Relaxed structures: Ag3Sn with Zn on 4 of 18 Ag sites and Ga on 1 of 6 Sn sites

The cell and atoms relaxed within their starting symmetry. The learned potential PET-MAD chose the sites of any additives.

The crystal (Ag14GaSn5Zn4), relaxed in r2SCAN:
24
Lattice="6.9837 -0.0333 0.0766 3.1763 6.9159 0.0937 0.6565 1.6515 9.0514" pbc="T T T"
Ag 4.494 5.076 0.326
Ag 2.254 3.122 0.563
Zn 4.01 0.958 1.143
Sn 6.338 2.836 1.113
Ag 1.318 0.679 1.738
Sn 9.19 5.713 2.117
Ag 6.328 5.483 2.555
Ag 4.126 3.558 2.831
Ag 8.285 3.229 3.442
Ag 6.151 1.34 3.688
Sn 3.179 1.076 4.051
Zn 4.101 6.133 4.291
Ag 8.333 5.817 4.919
Sn 6.038 3.999 5.146
Ag 3.148 3.638 5.632
Zn 0.978 1.899 5.857
Ag 5.117 1.515 6.424
Ag 6.091 6.593 6.693
Sn 3.214 6.295 7.093
Ag 7.962 4.379 7.432
Ag 5.077 4.039 7.911
Ga 2.872 2.227 8.068
Ag 7.01 1.915 8.581
Zn 7.833 7.059 8.858
